Computed properties of FrCsAu6Se4 (C2/m)

FrCsAu6Se4 was modelled from FrAu3Se2 (P-3m1; itself a constructed crystal) by replacing 50% of the Fr by Cs in an ordered pattern.

Method
VASP relaxed the cell in r2SCAN, with PBE PAW potentials (Se, Cs_sv, Au, Fr_sv), a 450 eV cutoff, Gaussian smearing of 0.02 eV. That geometry also served for the hybrid HSE06 (VASP).

Computing times, on virtual CPUs of a shared Intel Xeon server
Method | k-points | One run
r2SCAN (VASP) | 5×5×5 | 3.4 min on 8 CPUs
SCAN (VASP) | 5×5×5 | 9.5 min on 4 CPUs
HSE06 (VASP) | 3×3×3 | 9.5 min on 16 CPUs
One run is the wall time to compute the 12-atom cell from scratch, at fixed geometry with those k-points, plus any analysis of its bands, orbitals and charges, which differs between methods.

Properties
Method | Band gap (eV) | Formation energy (eV/atom) | Volume per atom (Å³) | Bulk modulus (GPa)
r2SCAN | 2.31 | −0.534 | 31.90 | 13
HSE06 | 2.82 | n/a | n/a | n/a

In r2SCAN the gap is direct in this ordered cell; the valence edge is mainly Au d and Au s. GAM in the program VASP disagrees on the volume per atom, giving 37.24 Å³. PBEsol in the program VASP disagrees on the formation energy, giving −0.385 eV/atom. The hybrid DD-r2SCANH in the program VASP has no result, as it needs a permittivity, and no sound one was reached.

Stability
At 0 K, the machine-learned potential PET-MAD-S 1.6 finds no imaginary vibration in a supercell of 24 atoms.

Structure
The crystal is monoclinic (C2/m). Its primitive cell in JSON:
{"lattice_angstrom": [[6.4389, 0.0, 0.0], [3.2194, 5.5722, 5.3331], [-3.2194, -5.5731, 5.3341]], "species": ["Se", "Se", "Se", "Se", "Au", "Au", "Au", "Au", "Au", "Au", "Cs", "Fr"], "fractional": [[0.6696, 0.4294, 0.7686], [0.6639, 0.9386, 0.2664], [0.3304, 0.5706, 0.2314], [0.3361, 0.0614, 0.7336], [0.497, 0.254, 0.248], [0.503, 0.746, 0.752], [0.5, 0.5, 0.0], [0.5, 0.0, 0.5], [0.0, 0.5, 0.0], [0.0, 0.0, 0.5], [0.0, 0.0, 0.0], [0.0, 0.5, 0.5]]}